Relaxed structures from a DFT study of the reaction SiH2Cl* → SiH2* + Cl* (decomposition of an adsorbed fragment; the group's Cl moves to a surface Si atom that is two bonds from its site, and its Si atom bonds to a surface Si atom that is bonded to its site) at neighbouring atoms of two dimers in one row (Si-SiH2Cl and Si-Cl) on otherwise clean Si(001)-2×1

They can include metastable forms and reference structures, such as a clean host or a free molecule. Learned potentials proposed many of the starting structures, and made any amorphous part.

A slab (Cl2H34Si113), relaxed in r2SCAN+rVV10 with the first 64 atoms held:
149
Lattice="15.3748 0 0 0 15.3748 0 0 0 25" pbc="T T F"
H 1.922 0.789 6
H 5.766 0.789 6
H 9.609 0.789 6
H 13.453 0.789 6
H 1.922 3.055 6
H 5.766 3.055 6
H 9.609 3.055 6
H 13.453 3.055 6
H 1.922 4.633 6
H 5.766 4.633 6
H 9.609 4.633 6
H 13.453 4.633 6
H 1.922 6.899 6
H 5.766 6.899 6
H 9.609 6.899 6
H 13.453 6.899 6
H 1.922 8.476 6
H 5.766 8.476 6
H 9.609 8.476 6
H 13.453 8.476 6
H 1.922 10.742 6
H 5.766 10.742 6
H 9.609 10.742 6
H 13.453 10.742 6
H 1.922 12.32 6
H 5.766 12.32 6
H 9.609 12.32 6
H 13.453 12.32 6
H 1.922 14.586 6
H 5.766 14.586 6
H 9.609 14.586 6
H 13.453 14.586 6
Si 1.922 1.922 6.968
Si 5.766 1.922 6.968
Si 9.609 1.922 6.968
Si 13.453 1.922 6.968
Si 1.922 5.766 6.968
Si 5.766 5.766 6.968
Si 9.609 5.766 6.968
Si 13.453 5.766 6.968
Si 1.922 9.609 6.968
Si 5.766 9.609 6.968
Si 9.609 9.609 6.968
Si 13.453 9.609 6.968
Si 1.922 13.453 6.968
Si 5.766 13.453 6.968
Si 9.609 13.453 6.968
Si 13.453 13.453 6.968
Si 0 1.922 8.327
Si 3.844 1.922 8.327
Si 7.687 1.922 8.327
Si 11.531 1.922 8.327
Si 0 5.766 8.327
Si 3.844 5.766 8.327
Si 7.687 5.766 8.327
Si 11.531 5.766 8.327
Si 0 9.609 8.327
Si 3.844 9.609 8.327
Si 7.687 9.609 8.327
Si 11.531 9.609 8.327
Si 0 13.453 8.327
Si 3.844 13.453 8.327
Si 7.687 13.453 8.327
Si 11.531 13.453 8.327
Si 3.863 0 9.689
Si 7.627 -0.001 9.687
Si 11.542 0.002 9.688
Si 15.31 0 9.682
Si 3.899 3.84 9.675
Si 7.665 3.845 9.683
Si 11.589 3.845 9.683
Si 15.358 3.842 9.679
Si 3.86 7.687 9.682
Si 7.628 7.689 9.682
Si 11.553 7.688 9.681
Si 15.314 7.689 9.679
Si 3.909 11.533 9.678
Si 7.68 11.526 9.697
Si 11.593 11.528 9.687
Si 15.364 11.533 9.683
Si 1.949 3.841 10.938
Si 9.632 3.84 10.944
Si 1.892 7.688 10.94
Si 9.587 7.706 10.938
Si 1.958 11.535 10.941
Si 1.89 15.372 10.94
Si 9.651 11.527 10.97
Si 9.578 15.363 10.955
Si 5.782 3.828 11.128
Si 13.483 3.836 11.131
Si 5.738 7.693 11.136
Si 13.43 7.694 11.135
Si 5.788 11.543 11.138
Si 13.488 11.543 11.134
Si 13.423 15.373 11.139
Si 5.74 15.366 11.15
Si 9.616 5.782 12.246
Si 1.915 1.92 12.266
Si 9.605 1.924 12.277
Si 1.916 5.764 12.262
Si 1.925 9.61 12.265
Si 9.611 9.591 12.304
Si 1.924 13.454 12.274
Si 9.597 13.451 12.291
Si 13.45 1.92 12.548
Si 5.727 5.753 12.517
Si 13.472 5.761 12.524
Si 5.748 9.62 12.538
Si 13.471 9.622 12.536
Si 5.761 1.918 12.554
Si 5.783 13.45 12.57
Si 13.445 13.457 12.552
Si 7.759 5.778 13.736
Si 0.1 1.812 13.804
Si 7.784 1.788 13.821
Si 3.728 2.026 13.801
Si 11.422 2.02 13.8
Si 3.722 5.652 13.803
Si 11.448 5.656 13.762
Si 0.106 5.869 13.8
Si 0.112 9.507 13.796
Si 3.734 9.725 13.809
Si 7.777 9.654 13.768
Si 11.473 9.777 13.821
Si 3.744 13.345 13.808
Si 11.424 13.346 13.813
Si 7.821 13.494 13.811
Si 0.1 13.562 13.801
Si 0.987 3.839 14.537
Si 8.701 3.799 14.54
Si 2.849 7.691 14.53
Si 10.735 7.723 14.528
Si 0.99 11.538 14.537
Si 2.847 15.369 14.539
Si 10.53 15.364 14.533
Si 8.389 7.702 14.937
Si 8.463 11.549 14.99
Si 10.926 3.855 15.242
Si 8.313 15.339 15.242
Si 3.21 3.838 15.266
Si 0.625 7.689 15.253
Si 3.209 11.536 15.269
Si 10.888 11.552 15.287
Si 0.622 15.373 15.263
Cl 7.519 11.496 16.854
Si 8.18 7.614 17.265
H 8.264 6.206 17.725
H 6.949 8.244 17.793
Cl 9.824 8.62 18.006

A slab (Cl2H34Si113), relaxed in r2SCAN+rVV10 with the first 64 atoms held:
149
Lattice="15.3748 0 0 0 15.3748 0 0 0 25" pbc="T T F"
H 1.922 0.789 6
H 5.766 0.789 6
H 9.609 0.789 6
H 13.453 0.789 6
H 1.922 3.055 6
H 5.766 3.055 6
H 9.609 3.055 6
H 13.453 3.055 6
H 1.922 4.633 6
H 5.766 4.633 6
H 9.609 4.633 6
H 13.453 4.633 6
H 1.922 6.899 6
H 5.766 6.899 6
H 9.609 6.899 6
H 13.453 6.899 6
H 1.922 8.476 6
H 5.766 8.476 6
H 9.609 8.476 6
H 13.453 8.476 6
H 1.922 10.742 6
H 5.766 10.742 6
H 9.609 10.742 6
H 13.453 10.742 6
H 1.922 12.32 6
H 5.766 12.32 6
H 9.609 12.32 6
H 13.453 12.32 6
H 1.922 14.586 6
H 5.766 14.586 6
H 9.609 14.586 6
H 13.453 14.586 6
Si 1.922 1.922 6.968
Si 5.766 1.922 6.968
Si 9.609 1.922 6.968
Si 13.453 1.922 6.968
Si 1.922 5.766 6.968
Si 5.766 5.766 6.968
Si 9.609 5.766 6.968
Si 13.453 5.766 6.968
Si 1.922 9.609 6.968
Si 5.766 9.609 6.968
Si 9.609 9.609 6.968
Si 13.453 9.609 6.968
Si 1.922 13.453 6.968
Si 5.766 13.453 6.968
Si 9.609 13.453 6.968
Si 13.453 13.453 6.968
Si 0 1.922 8.327
Si 3.844 1.922 8.327
Si 7.687 1.922 8.327
Si 11.531 1.922 8.327
Si 0 5.766 8.327
Si 3.844 5.766 8.327
Si 7.687 5.766 8.327
Si 11.531 5.766 8.327
Si 0 9.609 8.327
Si 3.844 9.609 8.327
Si 7.687 9.609 8.327
Si 11.531 9.609 8.327
Si 0 13.453 8.327
Si 3.844 13.453 8.327
Si 7.687 13.453 8.327
Si 11.531 13.453 8.327
Si 3.897 0.003 9.675
Si 7.663 -0.001 9.682
Si 15.358 0.002 9.681
Si 3.863 3.844 9.689
Si 7.627 3.844 9.686
Si 11.544 3.842 9.688
Si 15.31 3.843 9.681
Si 3.906 7.684 9.676
Si 7.68 7.694 9.698
Si 11.587 7.692 9.692
Si 15.361 7.685 9.683
Si 3.861 11.531 9.682
Si 7.631 11.528 9.683
Si 11.556 11.529 9.68
Si 15.316 11.53 9.679
Si 11.588 15.373 9.684
Si 1.949 0.002 10.942
Si 9.628 0.005 10.943
Si 1.889 3.843 10.939
Si 1.955 7.683 10.938
Si 1.895 11.529 10.94
Si 9.592 11.517 10.936
Si 9.579 3.857 10.952
Si 9.646 7.707 10.983
Si 5.779 0.015 11.125
Si 13.483 0.005 11.133
Si 5.741 3.85 11.148
Si 13.424 3.843 11.139
Si 5.784 7.675 11.132
Si 13.486 7.675 11.135
Si 5.739 11.525 11.135
Si 13.432 11.523 11.137
Si 9.621 13.438 12.243
Si 1.916 1.923 12.269
Si 9.604 1.922 12.276
Si 1.92 5.764 12.269
Si 9.589 5.771 12.284
Si 1.927 9.606 12.264
Si 9.608 9.652 12.328
Si 1.919 13.451 12.264
Si 13.451 1.922 12.549
Si 5.745 9.595 12.532
Si 13.479 9.594 12.538
Si 5.726 13.466 12.514
Si 13.474 13.454 12.528
Si 5.76 1.923 12.552
Si 5.781 5.768 12.564
Si 13.448 5.759 12.552
Si 7.759 13.441 13.727
Si 3.731 1.819 13.804
Si 11.421 1.817 13.801
Si 0.101 2.029 13.807
Si 7.781 2.046 13.817
Si 0.103 5.651 13.804
Si 7.817 5.734 13.805
Si 3.741 5.872 13.797
Si 11.418 5.853 13.801
Si 11.485 9.445 13.831
Si 3.735 9.494 13.805
Si 7.759 9.557 13.777
Si 0.12 9.708 13.8
Si 0.11 13.341 13.802
Si 11.445 13.549 13.759
Si 3.726 13.564 13.805
Si 0.983 -0.001 14.54
Si 8.71 0.039 14.534
Si 2.848 3.849 14.537
Si 10.52 3.842 14.531
Si 0.994 7.675 14.541
Si 2.855 11.527 14.535
Si 10.747 11.488 14.558
Si 8.393 11.512 14.911
Si 8.425 7.671 15.023
Si 8.302 3.877 15.227
Si 10.864 7.652 15.25
Si 10.93 15.355 15.24
Si 3.207 0.004 15.262
Si 0.624 3.842 15.269
Si 3.217 7.679 15.264
Si 0.631 11.525 15.262
Cl 7.869 11.587 16.915
Si 7.285 7.689 17.081
H 6.215 8.718 17.064
H 6.67 6.365 17.343
Cl 8.552 8.114 18.651

A slab (Cl2H34Si113), relaxed in r2SCAN+rVV10 with the first 64 atoms held:
149
Lattice="15.3748 0 0 0 15.3748 0 0 0 25" pbc="T T F"
H 1.922 0.789 6
H 5.766 0.789 6
H 9.609 0.789 6
H 13.453 0.789 6
H 1.922 3.055 6
H 5.766 3.055 6
H 9.609 3.055 6
H 13.453 3.055 6
H 1.922 4.633 6
H 5.766 4.633 6
H 9.609 4.633 6
H 13.453 4.633 6
H 1.922 6.899 6
H 5.766 6.899 6
H 9.609 6.899 6
H 13.453 6.899 6
H 1.922 8.476 6
H 5.766 8.476 6
H 9.609 8.476 6
H 13.453 8.476 6
H 1.922 10.742 6
H 5.766 10.742 6
H 9.609 10.742 6
H 13.453 10.742 6
H 1.922 12.32 6
H 5.766 12.32 6
H 9.609 12.32 6
H 13.453 12.32 6
H 1.922 14.586 6
H 5.766 14.586 6
H 9.609 14.586 6
H 13.453 14.586 6
Si 1.922 1.922 6.968
Si 5.766 1.922 6.968
Si 9.609 1.922 6.968
Si 13.453 1.922 6.968
Si 1.922 5.766 6.968
Si 5.766 5.766 6.968
Si 9.609 5.766 6.968
Si 13.453 5.766 6.968
Si 1.922 9.609 6.968
Si 5.766 9.609 6.968
Si 9.609 9.609 6.968
Si 13.453 9.609 6.968
Si 1.922 13.453 6.968
Si 5.766 13.453 6.968
Si 9.609 13.453 6.968
Si 13.453 13.453 6.968
Si 0 1.922 8.327
Si 3.844 1.922 8.327
Si 7.687 1.922 8.327
Si 11.531 1.922 8.327
Si 0 5.766 8.327
Si 3.844 5.766 8.327
Si 7.687 5.766 8.327
Si 11.531 5.766 8.327
Si 0 9.609 8.327
Si 3.844 9.609 8.327
Si 7.687 9.609 8.327
Si 11.531 9.609 8.327
Si 0 13.453 8.327
Si 3.844 13.453 8.327
Si 7.687 13.453 8.327
Si 11.531 13.453 8.327
Si 3.9 0.003 9.676
Si 7.67 0.001 9.684
Si 11.587 -0.001 9.687
Si 15.354 0 9.687
Si 3.864 3.843 9.686
Si 7.628 3.845 9.685
Si 11.544 3.842 9.687
Si 15.315 3.842 9.678
Si 3.903 7.686 9.677
Si 7.667 7.688 9.685
Si 11.581 7.69 9.687
Si 15.356 7.688 9.685
Si 3.864 11.531 9.683
Si 7.641 11.528 9.688
Si 11.558 11.53 9.682
Si 15.317 11.532 9.68
Si 1.95 0.001 10.94
Si 1.892 3.843 10.939
Si 1.951 7.687 10.939
Si 1.896 11.532 10.94
Si 9.58 3.845 10.953
Si 9.627 7.695 10.956
Si 9.602 11.517 10.951
Si 9.632 15.37 10.954
Si 5.785 0.012 11.127
Si 13.476 -0.001 11.146
Si 5.74 3.846 11.144
Si 13.429 3.836 11.132
Si 5.784 7.681 11.133
Si 13.476 7.689 11.137
Si 5.744 11.53 11.134
Si 13.436 11.537 11.138
Si 1.922 1.922 12.267
Si 9.605 1.919 12.284
Si 1.923 5.765 12.266
Si 9.574 5.772 12.268
Si 1.927 9.609 12.266
Si 9.612 9.61 12.293
Si 9.645 13.437 12.264
Si 1.923 13.454 12.267
Si 13.473 5.758 12.53
Si 5.753 9.604 12.534
Si 13.472 9.612 12.54
Si 5.743 13.466 12.521
Si 5.765 1.923 12.552
Si 13.453 1.924 12.553
Si 5.771 5.765 12.554
Si 13.452 13.454 12.556
Si 7.781 13.437 13.735
Si 3.736 1.817 13.803
Si 11.428 1.817 13.814
Si 0.108 2.028 13.804
Si 7.784 2.042 13.823
Si 0.112 5.653 13.804
Si 7.803 5.713 13.798
Si 11.437 5.795 13.755
Si 3.74 5.873 13.798
Si 3.739 9.5 13.801
Si 7.782 9.602 13.766
Si 11.448 9.61 13.788
Si 0.116 9.718 13.802
Si 0.109 13.345 13.801
Si 11.422 13.523 13.802
Si 3.736 13.567 13.804
Si 8.718 0.038 14.541
Si 2.853 3.846 14.537
Si 10.496 3.819 14.542
Si 0.993 7.685 14.537
Si 2.862 11.533 14.537
Si 0.994 15.373 14.536
Si 10.762 7.689 14.95
Si 10.818 11.554 14.92
Si 8.361 7.675 14.993
Si 8.426 11.532 14.954
Si 8.282 3.875 15.244
Si 10.931 15.361 15.239
Si 3.218 0.004 15.265
Si 0.629 3.841 15.265
Si 3.218 7.685 15.26
Si 0.638 11.532 15.26
Cl 7.625 11.585 16.872
Si 7.562 7.689 17.2
H 6.367 8.555 17.33
H 7.226 6.315 17.642
Cl 9.033 8.409 18.455

A slab (Cl2H34Si113), relaxed in r2SCAN+rVV10 with the first 64 atoms held:
149
Lattice="15.3748 0 0 0 15.3748 0 0 0 25" pbc="T T F"
H 1.922 0.789 6
H 5.766 0.789 6
H 9.609 0.789 6
H 13.453 0.789 6
H 1.922 3.055 6
H 5.766 3.055 6
H 9.609 3.055 6
H 13.453 3.055 6
H 1.922 4.633 6
H 5.766 4.633 6
H 9.609 4.633 6
H 13.453 4.633 6
H 1.922 6.899 6
H 5.766 6.899 6
H 9.609 6.899 6
H 13.453 6.899 6
H 1.922 8.476 6
H 5.766 8.476 6
H 9.609 8.476 6
H 13.453 8.476 6
H 1.922 10.742 6
H 5.766 10.742 6
H 9.609 10.742 6
H 13.453 10.742 6
H 1.922 12.32 6
H 5.766 12.32 6
H 9.609 12.32 6
H 13.453 12.32 6
H 1.922 14.586 6
H 5.766 14.586 6
H 9.609 14.586 6
H 13.453 14.586 6
Si 1.922 1.922 6.968
Si 5.766 1.922 6.968
Si 9.609 1.922 6.968
Si 13.453 1.922 6.968
Si 1.922 5.766 6.968
Si 5.766 5.766 6.968
Si 9.609 5.766 6.968
Si 13.453 5.766 6.968
Si 1.922 9.609 6.968
Si 5.766 9.609 6.968
Si 9.609 9.609 6.968
Si 13.453 9.609 6.968
Si 1.922 13.453 6.968
Si 5.766 13.453 6.968
Si 9.609 13.453 6.968
Si 13.453 13.453 6.968
Si 0 1.922 8.327
Si 3.844 1.922 8.327
Si 7.687 1.922 8.327
Si 11.531 1.922 8.327
Si 0 5.766 8.327
Si 3.844 5.766 8.327
Si 7.687 5.766 8.327
Si 11.531 5.766 8.327
Si 0 9.609 8.327
Si 3.844 9.609 8.327
Si 7.687 9.609 8.327
Si 11.531 9.609 8.327
Si 0 13.453 8.327
Si 3.844 13.453 8.327
Si 7.687 13.453 8.327
Si 11.531 13.453 8.327
Si 3.901 0.002 9.678
Si 7.669 0.002 9.684
Si 11.585 0 9.689
Si 15.35 0 9.691
Si 3.863 3.843 9.683
Si 7.625 3.846 9.682
Si 11.547 3.844 9.683
Si 15.321 3.841 9.673
Si 3.899 7.687 9.677
Si 7.658 7.688 9.679
Si 11.577 7.69 9.689
Si 15.352 7.69 9.686
Si 3.868 11.532 9.684
Si 7.653 11.521 9.699
Si 11.565 11.527 9.685
Si 15.324 11.534 9.677
Si 1.949 -0.002 10.941
Si 1.894 3.842 10.939
Si 9.581 3.834 10.944
Si 1.948 7.688 10.939
Si 9.615 7.692 10.949
Si 1.899 11.535 10.941
Si 9.621 11.501 10.971
Si 9.629 15.36 10.953
Si 5.786 0.007 11.13
Si 5.738 3.843 11.14
Si 13.437 3.832 11.121
Si 5.78 7.688 11.133
Si 13.469 7.704 11.142
Si 5.748 11.536 11.135
Si 13.448 11.549 11.134
Si 13.471 15.369 11.154
Si 1.92 1.921 12.266
Si 9.598 1.914 12.282
Si 1.924 5.765 12.263
Si 9.553 5.767 12.254
Si 1.927 9.61 12.265
Si 9.61 9.574 12.329
Si 9.655 13.433 12.264
Si 1.923 13.454 12.273
Si 5.762 1.921 12.549
Si 5.757 5.766 12.543
Si 13.497 5.758 12.507
Si 5.75 9.614 12.535
Si 13.477 9.633 12.544
Si 5.758 13.464 12.532
Si 13.454 1.929 12.552
Si 13.432 13.452 12.573
Si 11.463 5.775 13.723
Si 7.801 13.414 13.742
Si 3.735 1.815 13.802
Si 11.424 1.837 13.809
Si 0.108 2.029 13.804
Si 7.781 2.036 13.817
Si 0.119 5.654 13.805
Si 7.779 5.698 13.791
Si 3.736 5.873 13.799
Si 3.737 9.507 13.8
Si 7.766 9.649 13.782
Si 0.12 9.73 13.805
Si 11.485 9.797 13.842
Si 0.101 13.345 13.802
Si 11.396 13.457 13.82
Si 3.742 13.567 13.805
Si 8.714 0.029 14.539
Si 2.852 3.844 14.536
Si 10.462 3.834 14.54
Si 0.992 7.693 14.535
Si 2.863 11.539 14.541
Si 0.99 15.371 14.536
Si 10.674 7.774 14.577
Si 8.32 7.684 14.946
Si 8.501 11.541 14.991
Si 10.906 11.603 15.224
Si 10.926 15.356 15.191
Si 3.215 0.004 15.264
Si 0.629 3.84 15.268
Si 8.248 3.874 15.253
Si 3.217 7.69 15.257
Si 0.639 11.54 15.268
Cl 7.527 11.581 16.84
Si 8.164 7.715 17.285
H 8.273 6.344 17.836
H 6.943 8.375 17.798
Cl 9.817 8.778 17.935

A slab (Cl2H34Si113), relaxed in r2SCAN+rVV10 with the first 64 atoms held:
149
Lattice="15.3748 0 0 0 15.3748 0 0 0 25" pbc="T T F"
H 1.922 0.789 6
H 5.766 0.789 6
H 9.609 0.789 6
H 13.453 0.789 6
H 1.922 3.055 6
H 5.766 3.055 6
H 9.609 3.055 6
H 13.453 3.055 6
H 1.922 4.633 6
H 5.766 4.633 6
H 9.609 4.633 6
H 13.453 4.633 6
H 1.922 6.899 6
H 5.766 6.899 6
H 9.609 6.899 6
H 13.453 6.899 6
H 1.922 8.476 6
H 5.766 8.476 6
H 9.609 8.476 6
H 13.453 8.476 6
H 1.922 10.742 6
H 5.766 10.742 6
H 9.609 10.742 6
H 13.453 10.742 6
H 1.922 12.32 6
H 5.766 12.32 6
H 9.609 12.32 6
H 13.453 12.32 6
H 1.922 14.586 6
H 5.766 14.586 6
H 9.609 14.586 6
H 13.453 14.586 6
Si 1.922 1.922 6.968
Si 5.766 1.922 6.968
Si 9.609 1.922 6.968
Si 13.453 1.922 6.968
Si 1.922 5.766 6.968
Si 5.766 5.766 6.968
Si 9.609 5.766 6.968
Si 13.453 5.766 6.968
Si 1.922 9.609 6.968
Si 5.766 9.609 6.968
Si 9.609 9.609 6.968
Si 13.453 9.609 6.968
Si 1.922 13.453 6.968
Si 5.766 13.453 6.968
Si 9.609 13.453 6.968
Si 13.453 13.453 6.968
Si 0 1.922 8.327
Si 3.844 1.922 8.327
Si 7.687 1.922 8.327
Si 11.531 1.922 8.327
Si 0 5.766 8.327
Si 3.844 5.766 8.327
Si 7.687 5.766 8.327
Si 11.531 5.766 8.327
Si 0 9.609 8.327
Si 3.844 9.609 8.327
Si 7.687 9.609 8.327
Si 11.531 9.609 8.327
Si 0 13.453 8.327
Si 3.844 13.453 8.327
Si 7.687 13.453 8.327
Si 11.531 13.453 8.327
Si 3.9 0.003 9.676
Si 7.67 0.001 9.684
Si 11.587 -0.001 9.687
Si 15.353 0 9.687
Si 3.864 3.843 9.686
Si 7.628 3.845 9.685
Si 11.544 3.842 9.687
Si 15.315 3.842 9.678
Si 3.902 7.686 9.677
Si 7.666 7.688 9.684
Si 11.581 7.69 9.688
Si 15.356 7.687 9.685
Si 3.864 11.531 9.684
Si 7.642 11.528 9.689
Si 11.559 11.53 9.682
Si 15.318 11.532 9.68
Si 1.95 0 10.94
Si 1.892 3.843 10.939
Si 1.951 7.687 10.939
Si 1.896 11.532 10.941
Si 9.58 3.845 10.954
Si 9.626 7.697 10.956
Si 9.604 11.517 10.951
Si 9.631 15.369 10.953
Si 5.784 0.012 11.127
Si 5.74 3.846 11.145
Si 13.43 3.835 11.132
Si 5.783 7.681 11.133
Si 13.476 7.69 11.137
Si 5.745 11.53 11.135
Si 13.436 11.537 11.138
Si 13.476 15.373 11.146
Si 1.921 1.922 12.267
Si 9.605 1.918 12.283
Si 1.924 5.765 12.266
Si 9.573 5.773 12.267
Si 1.927 9.609 12.266
Si 9.612 9.611 12.294
Si 9.646 13.437 12.263
Si 1.923 13.454 12.268
Si 13.474 5.758 12.529
Si 5.754 9.604 12.534
Si 13.472 9.612 12.541
Si 5.744 13.466 12.522
Si 5.764 1.922 12.552
Si 13.452 1.923 12.553
Si 5.77 5.766 12.554
Si 13.452 13.454 12.557
Si 7.782 13.437 13.733
Si 3.735 1.816 13.803
Si 11.426 1.814 13.815
Si 0.107 2.027 13.804
Si 7.784 2.04 13.822
Si 0.112 5.653 13.804
Si 7.802 5.713 13.799
Si 11.438 5.792 13.753
Si 3.739 5.873 13.799
Si 3.739 9.5 13.801
Si 7.782 9.604 13.768
Si 11.449 9.614 13.789
Si 0.116 9.719 13.802
Si 0.108 13.344 13.802
Si 11.42 13.52 13.803
Si 3.736 13.567 13.804
Si 8.722 0.038 14.54
Si 2.852 3.846 14.537
Si 10.495 3.818 14.54
Si 0.993 7.686 14.537
Si 2.862 11.533 14.536
Si 0.992 15.373 14.538
Si 10.762 7.689 14.942
Si 10.819 11.554 14.929
Si 8.361 7.675 14.993
Si 8.427 11.534 14.955
Si 8.281 3.873 15.243
Si 10.934 15.359 15.242
Si 3.216 0.004 15.266
Si 0.629 3.84 15.265
Si 3.218 7.686 15.26
Si 0.638 11.532 15.262
Cl 7.612 11.592 16.866
Si 7.596 7.687 17.212
H 6.379 8.521 17.358
H 7.31 6.308 17.675
Cl 9.073 8.461 18.428

A slab (Cl2H34Si113), relaxed in r2SCAN+rVV10 with the first 64 atoms held:
149
Lattice="15.3748 0 0 0 15.3748 0 0 0 25" pbc="T T F"
H 1.922 0.789 6
H 5.766 0.789 6
H 9.609 0.789 6
H 13.453 0.789 6
H 1.922 3.055 6
H 5.766 3.055 6
H 9.609 3.055 6
H 13.453 3.055 6
H 1.922 4.633 6
H 5.766 4.633 6
H 9.609 4.633 6
H 13.453 4.633 6
H 1.922 6.899 6
H 5.766 6.899 6
H 9.609 6.899 6
H 13.453 6.899 6
H 1.922 8.476 6
H 5.766 8.476 6
H 9.609 8.476 6
H 13.453 8.476 6
H 1.922 10.742 6
H 5.766 10.742 6
H 9.609 10.742 6
H 13.453 10.742 6
H 1.922 12.32 6
H 5.766 12.32 6
H 9.609 12.32 6
H 13.453 12.32 6
H 1.922 14.586 6
H 5.766 14.586 6
H 9.609 14.586 6
H 13.453 14.586 6
Si 1.922 1.922 6.968
Si 5.766 1.922 6.968
Si 9.609 1.922 6.968
Si 13.453 1.922 6.968
Si 1.922 5.766 6.968
Si 5.766 5.766 6.968
Si 9.609 5.766 6.968
Si 13.453 5.766 6.968
Si 1.922 9.609 6.968
Si 5.766 9.609 6.968
Si 9.609 9.609 6.968
Si 13.453 9.609 6.968
Si 1.922 13.453 6.968
Si 5.766 13.453 6.968
Si 9.609 13.453 6.968
Si 13.453 13.453 6.968
Si 0 1.922 8.327
Si 3.844 1.922 8.327
Si 7.687 1.922 8.327
Si 11.531 1.922 8.327
Si 0 5.766 8.327
Si 3.844 5.766 8.327
Si 7.687 5.766 8.327
Si 11.531 5.766 8.327
Si 0 9.609 8.327
Si 3.844 9.609 8.327
Si 7.687 9.609 8.327
Si 11.531 9.609 8.327
Si 0 13.453 8.327
Si 3.844 13.453 8.327
Si 7.687 13.453 8.327
Si 11.531 13.453 8.327
Si 3.896 0 9.676
Si 7.668 0 9.688
Si 11.569 -0.001 9.696
Si 15.349 0.001 9.687
Si 3.87 3.843 9.687
Si 7.646 3.842 9.692
Si 11.552 3.842 9.684
Si 15.321 3.843 9.676
Si 3.897 7.687 9.676
Si 7.667 7.69 9.685
Si 11.573 7.69 9.693
Si 15.35 7.687 9.687
Si 3.865 11.531 9.684
Si 7.635 11.531 9.68
Si 11.563 11.531 9.672
Si 15.325 11.531 9.673
Si 1.946 0 10.94
Si 1.897 3.844 10.939
Si 1.947 7.688 10.94
Si 1.897 11.531 10.942
Si 9.602 11.529 10.921
Si 9.602 3.838 10.965
Si 9.617 7.697 10.969
Si 9.616 15.373 10.98
Si 5.779 0.001 11.128
Si 13.468 0.001 11.143
Si 5.751 3.842 11.144
Si 13.438 3.843 11.128
Si 5.779 7.687 11.127
Si 13.468 7.687 11.143
Si 5.745 11.531 11.135
Si 13.444 11.531 11.119
Si 1.921 1.922 12.265
Si 9.608 1.922 12.309
Si 1.922 5.765 12.267
Si 9.61 5.764 12.273
Si 1.922 9.609 12.269
Si 9.609 9.637 12.267
Si 9.608 13.426 12.263
Si 1.921 13.454 12.268
Si 5.748 1.915 12.547
Si 13.469 1.928 12.547
Si 5.753 5.77 12.543
Si 13.465 5.757 12.542
Si 5.749 9.606 12.536
Si 13.469 9.62 12.535
Si 13.472 13.443 12.535
Si 5.745 13.457 12.534
Si 3.729 1.812 13.804
Si 7.77 1.916 13.801
Si 11.446 1.921 13.801
Si 0.113 2.032 13.804
Si 0.109 5.655 13.803
Si 7.793 5.766 13.768
Si 11.426 5.763 13.769
Si 3.734 5.878 13.804
Si 3.735 9.499 13.804
Si 7.789 9.632 13.756
Si 11.429 9.637 13.757
Si 0.109 9.72 13.804
Si 0.11 13.34 13.805
Si 7.783 13.437 13.753
Si 11.434 13.43 13.753
Si 3.733 13.563 13.804
Si 2.855 3.846 14.537
Si 0.987 7.687 14.536
Si 2.855 11.531 14.537
Si 0.987 15.373 14.537
Si 8.438 3.847 14.921
Si 10.766 3.848 14.92
Si 8.394 7.705 14.923
Si 10.836 7.706 14.923
Si 8.455 15.352 14.897
Si 10.774 15.352 14.895
Si 8.396 11.535 14.979
Si 10.812 11.535 14.984
Si 3.21 0 15.266
Si 0.632 3.844 15.265
Si 3.211 7.689 15.266
Si 0.632 11.529 15.267
Si 9.615 7.694 16.897
Cl 7.655 11.536 16.918
Cl 11.541 11.539 16.925
H 9.617 6.426 17.667
H 9.613 8.904 17.753
